Relaxed structures: Pm-3m HfIr3(110) on I4mm Pb2ZrTiO6(110) [perovskite (100)]

3 cells of HfIr3(110) on 2 of Pb2ZrTiO6(110), with [1-10] along [1-11]; the film is strained by +4.3% and −2.4% in the plane and +0.2% along its normal. The learned potential PET-MAD placed the film on the substrate, for up to three pairs of terminations. DFT then relaxed up to 6 Å on each side of the interface, with the rest of the substrate held and the rest of the film rigid, and the same atoms of each slab alone.

The interface (15 Hf, 45 Ir, 60 O, 20 Pb, 10 Ti and 10 Zr atoms), relaxed in r2SCAN+rVV10:
160
Lattice="5.7721 0 0 -0.3536 11.5387 0 0 0 46.08" pbc="T T F"
O 4.803 1.557 6.846
O 4.627 7.326 6.846
Pb 1.294 1.429 6.873
Pb 4.093 3.868 6.947
Pb 1.118 7.198 6.873
Pb 3.916 9.637 6.947
O 1.717 3.702 6.975
O 1.54 9.471 6.975
O -0.027 5.159 8.739
O -0.204 10.928 8.739
Zr 4.496 1.132 8.84
Ti 1.471 4.09 8.799
O 2.817 5.53 8.762
Zr 4.319 6.901 8.84
Ti 1.294 9.86 8.799
O 2.641 11.3 8.762
O 0.627 2.264 8.941
O 3.432 2.859 8.897
O 0.45 8.033 8.941
O 3.255 8.628 8.897
O 1.743 3.917 10.808
O 1.566 9.687 10.808
O 4.72 1.108 10.93
Pb 4.185 4.1 10.902
O 4.543 6.878 10.93
Pb 4.008 9.869 10.902
Pb 1.432 1.331 10.956
Pb 1.256 7.1 10.956
Ti 4.495 1.239 12.887
O 0.276 2.449 12.887
O 3.178 2.515 12.887
Zr 1.508 4.136 12.887
O 3.156 5.418 12.887
O 0.105 5.496 12.887
Ti 4.318 7.008 12.887
O 0.1 8.218 12.887
O 3.002 8.285 12.887
Zr 1.331 9.905 12.887
O 2.979 11.188 12.887
O -0.072 11.265 12.887
O 4.691 1.049 14.837
O 4.514 6.818 14.837
Pb 1.448 1.395 14.896
Pb 4.246 4.279 14.896
Pb 1.271 7.164 14.896
Pb 4.069 10.049 14.896
O 1.716 3.934 14.955
O 1.539 9.703 14.955
Zr 4.482 1.251 16.905
O 0.358 2.534 16.905
O 3.08 2.611 16.905
Ti 1.52 4.124 16.905
O 3.074 5.334 16.905
O 0.204 5.4 16.905
Zr 4.305 7.021 16.905
O 0.182 8.303 16.905
O 2.903 8.38 16.905
Ti 1.343 9.893 16.905
O 2.897 11.103 16.905
O 0.027 11.169 16.905
Pb 1.448 1.395 18.914
O 1.716 3.934 18.855
Pb 4.246 4.279 18.914
Pb 1.271 7.164 18.914
O 1.539 9.703 18.855
Pb 4.069 10.049 18.914
O 4.691 1.049 18.973
O 4.514 6.818 18.973
O 3.18 5.391 20.832
Ti 4.46 1.21 20.944
O 3.174 2.505 20.91
Zr 1.498 4.133 20.881
Zr 1.356 9.887 20.947
O 2.99 11.175 20.875
O 0.257 2.466 20.961
O 0.083 5.488 20.95
Ti 4.331 7.013 20.953
O 0.066 8.225 20.95
O 2.947 8.224 20.966
O -0.015 11.301 20.987
Pb 4.327 4.263 22.731
O 4.628 1.062 22.895
Pb 1.371 1.19 22.87
O 1.833 4.109 22.903
O 4.366 6.744 22.921
Pb 1.461 7.25 22.984
O 1.53 9.727 23.011
Pb 4.149 10.022 23.186
O 0.361 2.587 24.696
Ti 1.573 4.044 24.735
O 0.09 8.37 24.855
O 2.882 8.393 24.873
O -0.025 11.209 24.856
O 2.798 11.246 24.875
Zr 4.521 1.392 24.98
O 3.113 2.834 25.016
O 0.089 5.271 25.006
Zr 4.391 6.786 25.033
Ti 1.397 9.858 25.045
O 2.906 5.405 25.085
Ir 3.17 4.109 26.845
Ir 3.185 0.034 26.931
Ir 0.276 0.07 26.902
Ir 0.026 4.164 26.874
Ir 0.023 8.168 26.928
Ir 2.929 8.181 26.921
Hf 1.672 2.107 28.106
Ir 4.558 2.152 28.104
Hf 1.527 6.134 28.131
Ir 4.383 6.115 28.124
Hf 1.416 9.887 28.421
Ir 4.318 9.888 28.352
Ir 0.182 4.102 29.526
Ir 3.021 4.122 29.518
Ir 0.283 0.307 29.627
Ir 3.162 0.311 29.629
Ir 0.041 7.932 29.639
Ir 2.919 7.941 29.639
Ir 1.664 2.232 30.95
Hf 4.545 2.231 30.977
Ir 1.544 6.006 30.955
Hf 4.428 6.007 30.976
Hf 4.313 9.895 31.029
Ir 1.426 9.895 31.064
Ir 0.277 0.275 32.394
Ir 3.162 0.276 32.393
Ir 0.159 4.122 32.394
Ir 3.044 4.122 32.393
Ir 0.041 7.968 32.394
Ir 2.926 7.969 32.393
Hf 1.661 2.199 33.784
Ir 4.546 2.199 33.784
Hf 1.543 6.045 33.784
Ir 4.428 6.046 33.784
Hf 1.425 9.891 33.784
Ir 4.31 9.892 33.784
Ir 0.291 0.276 35.184
Ir 3.152 0.273 35.183
Ir 0.173 4.122 35.184
Ir 3.034 4.12 35.183
Ir 0.055 7.968 35.184
Ir 2.917 7.966 35.183
Hf 4.544 2.2 36.536
Hf 4.426 6.046 36.536
Hf 4.308 9.892 36.536
Ir 1.664 2.198 36.599
Ir 1.546 6.044 36.599
Ir 1.428 9.89 36.599
Ir 0.282 0.264 38.006
Ir 3.163 0.281 38.012
Ir 0.164 4.111 38.006
Ir 3.046 4.127 38.012
Ir 0.046 7.957 38.006
Ir 2.928 7.974 38.012
Hf 1.66 2.198 39.228
Ir 4.549 2.195 39.215
Hf 1.542 6.045 39.228
Ir 4.431 6.042 39.215
Hf 1.424 9.891 39.228
Ir 4.314 9.888 39.215

The strained slab of Pm-3m HfIr3(110) alone (15 Hf and 45 Ir atoms), relaxed in r2SCAN+rVV10:
60
Lattice="5.7721 0 0 -0.3536 11.5387 0 0 0 25.6" pbc="T T F"
Ir 0.29 0.284 6.672
Ir 3.159 0.28 6.672
Ir 0.172 4.13 6.672
Ir 3.041 4.127 6.672
Ir 0.054 7.977 6.672
Ir 2.923 7.973 6.672
Hf 1.665 2.205 7.916
Ir 4.551 2.205 7.886
Hf 1.547 6.052 7.916
Ir 4.433 6.052 7.886
Hf 1.43 9.898 7.916
Ir 4.316 9.898 7.886
Ir 0.293 0.276 9.319
Ir 3.155 0.289 9.319
Ir 0.175 4.122 9.319
Ir 3.037 4.135 9.319
Ir 0.057 7.968 9.319
Ir 2.919 7.981 9.319
Ir 1.665 2.205 10.704
Hf 4.552 2.205 10.704
Ir 1.547 6.052 10.704
Hf 4.434 6.052 10.705
Ir 1.429 9.898 10.704
Hf 4.316 9.898 10.704
Ir 0.282 0.282 12.091
Ir 3.167 0.283 12.09
Ir 0.164 4.128 12.091
Ir 3.049 4.129 12.09
Ir 0.046 7.974 12.091
Ir 2.931 7.975 12.09
Hf 1.665 2.205 13.482
Ir 4.55 2.206 13.482
Hf 1.547 6.052 13.482
Ir 4.432 6.052 13.482
Hf 1.429 9.898 13.482
Ir 4.314 9.898 13.482
Ir 0.295 0.282 14.882
Ir 3.157 0.28 14.881
Ir 0.177 4.128 14.882
Ir 3.039 4.126 14.881
Ir 0.059 7.975 14.882
Ir 2.921 7.972 14.881
Hf 4.549 2.206 16.234
Hf 4.431 6.052 16.234
Hf 4.313 9.899 16.234
Ir 1.669 2.204 16.297
Ir 1.551 6.051 16.297
Ir 1.433 9.897 16.297
Ir 0.286 0.271 17.703
Ir 3.168 0.288 17.709
Ir 0.169 4.117 17.703
Ir 3.05 4.134 17.709
Ir 0.051 7.963 17.703
Ir 2.932 7.98 17.709
Hf 1.664 2.205 18.925
Ir 4.554 2.202 18.912
Ir 4.436 6.048 18.912
Hf 1.547 6.051 18.925
Hf 1.429 9.897 18.925
Ir 4.318 9.894 18.912

The interface (15 Hf, 45 Ir, 60 O, 20 Pb, 10 Ti and 10 Zr atoms), relaxed in r2SCAN+rVV10:
160
Lattice="5.7721 0 0 -0.3536 11.5387 0 0 0 46.08" pbc="T T F"
O 4.803 1.557 6.747
O 4.627 7.326 6.747
Pb 1.294 1.429 6.774
Pb 4.093 3.868 6.849
Pb 1.118 7.198 6.774
Pb 3.916 9.637 6.849
O 1.717 3.702 6.877
O 1.54 9.471 6.877
O -0.027 5.159 8.641
O -0.204 10.928 8.641
Zr 4.496 1.132 8.741
Ti 1.471 4.09 8.7
O 2.817 5.53 8.664
Zr 4.319 6.901 8.741
Ti 1.294 9.86 8.7
O 2.641 11.3 8.664
O 0.627 2.264 8.843
O 3.432 2.859 8.799
O 0.45 8.033 8.843
O 3.255 8.628 8.799
O 1.743 3.917 10.709
O 1.566 9.687 10.709
O 4.72 1.108 10.831
Pb 4.185 4.1 10.803
O 4.543 6.878 10.831
Pb 4.008 9.869 10.803
Pb 1.432 1.331 10.858
Pb 1.256 7.1 10.858
Ti 4.495 1.239 12.788
O 0.276 2.449 12.788
O 3.178 2.515 12.788
Zr 1.508 4.136 12.788
O 3.156 5.418 12.788
O 0.105 5.496 12.788
Ti 4.318 7.008 12.788
O 0.1 8.218 12.788
O 3.002 8.285 12.788
Zr 1.331 9.905 12.788
O 2.979 11.188 12.788
O -0.072 11.265 12.788
O 4.691 1.049 14.738
O 4.514 6.818 14.738
Pb 1.448 1.395 14.797
Pb 4.246 4.279 14.797
Pb 1.271 7.164 14.797
Pb 4.069 10.049 14.797
O 1.716 3.934 14.856
O 1.539 9.703 14.856
Zr 4.482 1.251 16.806
O 0.358 2.534 16.806
O 3.08 2.611 16.806
Ti 1.52 4.124 16.806
O 3.074 5.334 16.806
O 0.204 5.4 16.806
Zr 4.305 7.021 16.806
O 0.182 8.303 16.806
O 2.903 8.38 16.806
Ti 1.343 9.893 16.806
O 2.897 11.103 16.806
O 0.027 11.169 16.806
Pb 1.448 1.395 18.816
O 1.716 3.934 18.757
Pb 4.246 4.279 18.816
Pb 1.271 7.164 18.816
O 1.539 9.703 18.757
Pb 4.069 10.049 18.816
O 4.691 1.049 18.875
O 4.514 6.818 18.875
O 3.093 2.462 20.736
O 3.182 5.402 20.715
O 2.99 11.139 20.709
Ti 4.461 1.259 20.81
Zr 1.519 4.185 20.813
O -0.001 8.287 20.815
O 2.956 8.251 20.831
Zr 1.371 9.809 20.839
O 0.22 2.478 20.893
O 0.087 5.513 20.89
Ti 4.339 7.025 20.873
O -0.019 11.267 20.997
Pb 1.606 1.234 22.562
O 4.272 0.981 22.728
Pb 4.191 10.011 22.735
O 1.951 4.115 22.847
Pb 4.384 4.445 22.761
O 4.284 6.807 22.867
O 1.674 9.758 22.944
Pb 1.788 7.163 23.302
O 0.258 2.663 24.164
O -0.157 11.282 24.376
Zr 4.637 1.366 24.711
Ti 1.562 3.878 24.675
O 0.303 5.397 24.827
O 0.169 8.433 24.818
Ti 1.193 10.165 24.772
O 3.114 5.307 25.014
O 2.992 8.297 25.027
Zr 4.642 6.872 25.132
O 2.947 2.57 25.246
O 2.6 11.378 25.17
Ir 0.239 4.674 26.931
Ir 0.026 8.939 26.925
Hf 2.816 1.013 27
Hf 3.084 4.736 27.007
Hf 2.853 8.734 27.012
Ir 0.009 0.988 27.148
Ir 4.349 6.782 28.113
Ir 1.455 6.744 28.259
Ir 1.522 2.931 28.4
Ir 4.491 2.905 28.373
Ir 1.313 10.611 28.412
Ir 4.213 10.609 28.386
Ir 3.077 1.005 29.742
Hf 0.037 4.907 29.737
Ir 2.955 4.879 29.722
Hf -0.054 8.623 29.728
Ir 2.841 8.655 29.739
Hf 0.203 0.991 29.849
Ir 1.567 2.946 31.134
Ir 4.457 2.943 31.127
Ir 1.458 6.765 31.124
Ir 4.334 6.77 31.137
Ir 1.336 10.594 31.135
Ir 4.225 10.589 31.136
Ir 0.187 0.999 32.524
Hf 3.074 0.999 32.524
Ir 0.069 4.845 32.524
Hf 2.956 4.845 32.524
Ir -0.049 8.691 32.524
Hf 2.838 8.691 32.524
Ir 1.571 2.922 33.915
Ir 4.458 2.921 33.916
Ir 1.453 6.769 33.915
Ir 4.34 6.767 33.916
Ir 1.336 10.615 33.915
Ir 4.223 10.614 33.916
Hf 0.185 1 35.305
Ir 3.075 0.998 35.298
Hf 0.068 4.846 35.305
Ir 2.957 4.845 35.298
Hf -0.05 8.692 35.305
Ir 2.839 8.691 35.298
Ir 1.594 2.914 36.684
Ir 4.438 2.929 36.686
Ir 1.476 6.76 36.684
Ir 4.32 6.775 36.686
Ir 1.358 10.607 36.684
Ir 4.202 10.621 36.686
Ir 0.189 1 38.124
Hf 3.073 1 38.095
Ir 0.071 4.846 38.124
Hf 2.955 4.846 38.095
Ir -0.047 8.692 38.124
Hf 2.837 8.692 38.095
Ir 1.538 2.926 39.33
Ir 4.503 2.915 39.33
Ir 1.42 6.772 39.33
Ir 4.385 6.762 39.33
Ir 1.302 10.618 39.33
Ir 4.267 10.608 39.33

The strained slab of Pm-3m HfIr3(110) alone (15 Hf and 45 Ir atoms), relaxed in r2SCAN+rVV10:
60
Lattice="5.7721 0 0 -0.3536 11.5387 0 0 0 25.6" pbc="T T F"
Ir 0.169 0.992 6.717
Hf 3.055 0.992 6.675
Ir 0.052 4.838 6.717
Hf 2.938 4.838 6.675
Ir -0.066 8.684 6.717
Hf 2.819 8.685 6.675
Ir 1.557 2.909 7.889
Ir 4.436 2.921 7.89
Ir 1.439 6.755 7.889
Ir 4.318 6.768 7.89
Ir 1.321 10.601 7.889
Ir 4.2 10.614 7.89
Ir 3.055 0.992 9.308
Ir 2.938 4.838 9.308
Ir 2.819 8.685 9.308
Hf 0.169 0.993 9.368
Hf 0.05 4.839 9.368
Hf -0.067 8.685 9.368
Ir 1.557 2.917 10.734
Ir 4.435 2.914 10.734
Ir 1.439 6.763 10.734
Ir 4.317 6.76 10.734
Ir 1.321 10.61 10.734
Ir 4.199 10.606 10.734
Ir 0.168 0.993 12.12
Hf 3.055 0.993 12.12
Ir 0.05 4.839 12.12
Hf 2.937 4.839 12.12
Ir -0.068 8.685 12.12
Hf 2.819 8.685 12.12
Ir 1.553 2.916 13.511
Ir 4.44 2.915 13.512
Ir 1.435 6.763 13.511
Ir 4.322 6.761 13.512
Ir 1.317 10.609 13.511
Ir 4.204 10.608 13.512
Hf 0.167 0.994 14.901
Ir 3.056 0.992 14.894
Hf 0.049 4.84 14.901
Ir 2.938 4.839 14.894
Hf -0.069 8.686 14.901
Ir 2.82 8.685 14.894
Ir 1.575 2.908 16.28
Ir 4.419 2.922 16.282
Ir 1.457 6.754 16.28
Ir 4.301 6.769 16.282
Ir 1.339 10.601 16.28
Ir 4.183 10.615 16.282
Ir 0.17 0.994 17.72
Hf 3.054 0.994 17.691
Ir 0.052 4.84 17.72
Hf 2.936 4.84 17.691
Ir -0.066 8.686 17.72
Hf 2.818 8.686 17.691
Ir 1.519 2.92 18.926
Ir 4.484 2.909 18.926
Ir 1.401 6.766 18.926
Ir 4.366 6.755 18.926
Ir 1.283 10.612 18.926
Ir 4.248 10.602 18.926

The interface (15 Hf, 45 Ir, 60 O, 20 Pb, 10 Ti and 10 Zr atoms), relaxed in r2SCAN+rVV10:
160
Lattice="5.7721 0 0 -0.3536 11.5387 0 0 0 46.08" pbc="T T F"
O 0.216 2.483 6.702
O 3.113 5.479 6.71
O 0.039 8.253 6.702
O 2.937 11.248 6.71
O 3.178 2.519 6.789
Zr 1.514 4.131 6.785
O 0.097 5.491 6.766
O 3.001 8.288 6.789
Zr 1.337 9.9 6.785
O -0.08 11.26 6.766
Ti 4.5 1.241 6.886
Ti 4.323 7.011 6.886
Pb 1.519 1.359 8.578
Pb 4.305 4.229 8.553
Pb 1.342 7.129 8.578
Pb 4.128 9.998 8.553
O 4.66 1.079 8.681
O 1.671 3.965 8.733
O 4.483 6.848 8.681
O 1.494 9.734 8.733
O 3.076 2.591 10.713
O 3.079 5.32 10.747
O 0.221 5.396 10.736
O 2.899 8.36 10.713
O 2.903 11.089 10.747
O 0.044 11.165 10.736
Zr 4.483 1.246 10.762
O 0.354 2.541 10.751
Ti 1.515 4.126 10.753
Zr 4.306 7.015 10.762
O 0.177 8.31 10.751
Ti 1.338 9.896 10.753
Pb 1.448 1.395 12.737
O 1.716 3.934 12.678
Pb 4.246 4.279 12.737
Pb 1.271 7.164 12.737
O 1.539 9.703 12.678
Pb 4.069 10.049 12.737
O 4.691 1.049 12.796
O 4.514 6.818 12.796
Ti 4.495 1.239 14.746
O 0.276 2.449 14.746
O 3.178 2.515 14.746
Zr 1.508 4.136 14.746
O 3.156 5.418 14.746
O 0.105 5.496 14.746
Ti 4.318 7.008 14.746
O 0.1 8.218 14.746
O 3.002 8.285 14.746
Zr 1.331 9.905 14.746
O 2.979 11.188 14.746
O -0.072 11.265 14.746
O 4.691 1.049 16.696
O 4.514 6.818 16.696
Pb 1.448 1.395 16.755
O 1.716 3.934 16.814
Pb 4.246 4.279 16.755
Pb 1.271 7.164 16.755
O 1.539 9.703 16.814
Pb 4.069 10.049 16.755
Zr 4.482 1.251 18.765
O 0.358 2.534 18.765
O 3.08 2.611 18.765
Ti 1.52 4.124 18.765
O 3.074 5.334 18.765
O 0.204 5.4 18.765
Zr 4.305 7.021 18.765
O 0.182 8.303 18.765
O 2.903 8.38 18.765
Ti 1.343 9.893 18.765
O 2.897 11.103 18.765
O 0.027 11.169 18.765
Pb 1.376 7.206 20.637
O 1.414 9.592 20.742
O 4.777 1.063 20.764
Pb 1.413 1.379 20.845
O 1.715 4.017 20.765
Pb 4.146 4.041 20.77
Pb 4.2 10.148 20.776
O 4.563 6.902 20.851
O 2.891 11.245 22.409
O 3.156 2.593 22.546
Ti 4.311 6.953 22.634
O -0.112 11.217 22.733
Ti 4.417 1.244 22.801
O 0.184 2.534 22.773
O 3.193 5.472 22.827
O 2.959 8.203 22.826
Zr 1.404 9.983 22.839
Zr 1.598 3.959 22.942
O 0.218 5.585 23.073
O 0.03 8.247 23.058
Pb 1.325 7.029 24.421
O 4.247 0.912 24.536
Pb 4.3 9.862 24.705
O 1.919 9.96 24.937
O 2.132 3.883 25.006
Pb 4.496 4.42 24.957
Pb 0.52 1.142 25.482
O 3.892 6.727 25.557
Hf 2.068 10.553 26.937
Hf 2.28 3.172 26.963
Hf 2.488 6.819 27.137
Ir 5.346 6.845 27.098
Ir 5.218 3.04 27.23
Ir 5.033 10.616 27.22
Ir 3.882 1.067 28.329
Ir 1.09 1.058 28.39
Ir 3.821 4.913 28.432
Ir 0.898 4.981 28.427
Ir 0.811 8.703 28.416
Ir 3.677 8.787 28.426
Ir 2.415 3.007 29.782
Ir 2.314 6.838 29.846
Ir 2.179 10.678 29.776
Hf 5.341 2.956 29.879
Hf 5.154 6.855 29.879
Hf 5.087 10.717 29.884
Ir 1.059 1.07 31.218
Ir 3.91 1.071 31.203
Ir 0.922 4.92 31.221
Ir 3.807 4.908 31.222
Ir 0.807 8.767 31.22
Ir 3.682 8.774 31.225
Hf 2.422 2.995 32.606
Ir 5.307 2.995 32.606
Hf 2.304 6.841 32.606
Ir 5.189 6.842 32.606
Hf 2.186 10.687 32.606
Ir 5.071 10.688 32.606
Ir 1.038 1.072 33.997
Ir 3.925 1.071 33.998
Ir 0.92 4.919 33.997
Ir 3.807 4.918 33.998
Ir 0.802 8.765 33.997
Ir 3.689 8.764 33.998
Ir 2.423 2.995 35.381
Hf 5.306 2.996 35.387
Ir 2.305 6.841 35.381
Hf 5.188 6.843 35.387
Ir 2.187 10.687 35.381
Hf 5.07 10.689 35.387
Ir 1.06 1.064 36.767
Ir 3.904 1.079 36.768
Ir 0.942 4.91 36.767
Ir 3.786 4.925 36.768
Ir 0.824 8.757 36.767
Ir 3.668 8.771 36.768
Hf 2.422 2.996 38.177
Ir 5.309 2.996 38.206
Hf 2.304 6.843 38.177
Ir 5.191 6.842 38.206
Hf 2.186 10.689 38.177
Ir 5.073 10.689 38.206
Ir 1.004 1.076 39.412
Ir 3.969 1.065 39.413
Ir 0.886 4.922 39.412
Ir 3.851 4.912 39.413
Ir 0.768 8.768 39.412
Ir 3.733 8.758 39.413
